Relaxed crystal structures

Rb3AuHg2Pb2 (C2/m), relaxed in r2SCAN+rVV10:
{"group": "C2/m", "cell": {"a": 11.434, "b": 6.479, "c": 8.498, "beta": 115.61}, "sites": [["Au", "2b", 0, 0.5, 0], ["Hg", "4e", 0.25, 0.25, 0], ["Pb", "4i", 0.2487, 0, 0.7185], ["Rb", "4i", 0.0742, 0, 0.2429], ["Rb", "2d", 0, 0.5, 0.5]]}

Rb3Cu3Bi2 (R-3m), relaxed in r2SCAN+rVV10:
{"group": "R-3m", "cell": {"a": 6.271, "c": 22.056}, "sites": [["Cu", "9e", 0.5, 0, 0], ["Bi", "6c", 0, 0, 0.2496], ["Rb", "6c", 0, 0, 0.0824], ["Rb", "3b", 0, 0, 0.5]]}

Rb3Au3PbTe (R3m), relaxed in r2SCAN+rVV10:
{"group": "R3m", "cell": {"a": 6.353, "c": 22.373}, "sites": [["Au", "9b", 0.4862, 0.5138, 0], ["Te", "3a", 0, 0, 0.2284], ["Pb", "3a", 0, 0, 0.7493], ["Rb", "3a", 0, 0, 0.0742], ["Rb", "3a", 0, 0, 0.9175], ["Rb", "3a", 0, 0, 0.4981]]}

Rb2AuBi (P63/mmc), relaxed in r2SCAN+rVV10:
{"group": "P6_3/mmc", "cell": {"a": 5.183, "c": 12.333}, "sites": [["Au", "2b", 0, 0, 0.25], ["Rb", "4f", "1/3", "2/3", 0.5876], ["Bi", "2c", "1/3", "2/3", 0.25]]}
